Relaxed point defects in SiAsN3 (P21)

Each is one defect in a periodic cell, named by the atoms that it adds and removes. Nearby atoms may have rearranged, and its site needn't be the most stable one. Unless it was free, the lattice is the bulk crystal's, which may come from another functional.

One Si vacancy (As16N48Si15), relaxed in r2SCAN+rVV10:
79
Lattice="10.7896 0 -0.0628 -5.2858 0 9.4183 7.9286 -9.6831 -14.1274" pbc="T T T"
N 8.15 -9.487 -13.784
Si 15.653 -7.259 -10.283
Si 10.172 -7.284 -10.236
N 14.062 -7.962 -9.929
N 8.651 -7.997 -9.805
N 11.32 -8.017 -9.155
N 5.926 -8.027 -9.069
As 12.904 -7.298 -8.704
As 7.522 -7.309 -8.584
N 5.259 -5.306 -7.157
N 10.663 -5.264 -7.171
N 13.371 -7.733 -7.141
N 8.036 -7.685 -7.025
As 11.082 -9.627 -5.735
Si 12.794 -7.223 -5.696
As 5.743 -4.91 -5.597
As 11.124 -4.837 -5.613
Si 7.526 -7.27 -5.508
N 11.237 -7.885 -5.275
N 5.965 -8.027 -5.168
N 7.318 -5.606 -5.056
N 12.702 -5.603 -5.133
N 3.021 -8.227 -4.527
N 4.556 -5.692 -4.41
N 9.987 -5.513 -4.362
N 3.267 -3.223 -4.355
N 8.615 -8.004 -4.344
N 8.638 -3.149 -4.334
As 4.823 -7.443 -3.901
As 10.194 -7.26 -3.906
Si 3.058 -4.896 -3.938
Si 8.419 -4.822 -3.946
N 10.833 -7.698 -2.407
N 2.615 -5.332 -2.405
N 8.013 -5.26 -2.402
N 5.416 -2.977 -2.391
N 5.329 -7.77 -2.348
N 10.811 -2.654 -2.324
As 3.189 -4.878 -0.882
As 8.605 -4.826 -0.891
Si 5.012 -2.457 -0.872
Si 10.417 -2.351 -0.75
N 4.927 -0.755 -0.559
N 10.188 -5.566 -0.455
N 4.778 -5.606 -0.422
N 3.452 -3.158 -0.415
N 8.84 -3.06 -0.398
N 10.146 -0.552 -0.363
N 6.107 -3.179 0.287
N 7.479 -0.657 0.34
N 2.046 -5.547 0.372
N 7.454 -5.53 0.352
N 0.718 -3.117 0.392
N 2.403 -0.709 0.569
Si 5.867 -4.845 0.72
Si 5.863 -0.022 0.7
Si 0.5 -4.813 0.767
As 7.649 -2.417 0.815
As 2.36 -2.407 0.864
N 5.43 -0.515 2.222
N 2.754 -2.999 2.401
N 8.167 -2.816 2.363
As 0.43 -0.054 3.637
As 5.916 -0.044 3.763
Si 2.271 -2.451 3.879
Si 7.673 -2.435 3.901
N 2.046 -0.773 4.235
N 0.677 -3.149 4.259
N 6.087 -3.114 4.302
N 7.475 -0.76 4.306
N 4.73 -0.685 4.997
N -0.645 -0.724 5.081
Si 3.137 -0.013 5.339
As -0.436 -2.457 5.528
As 4.938 -2.403 5.537
Si -2.196 -0.024 5.51
N 2.669 -0.469 6.881
N -2.676 -0.477 7.028
As -2.057 -0.143 8.564
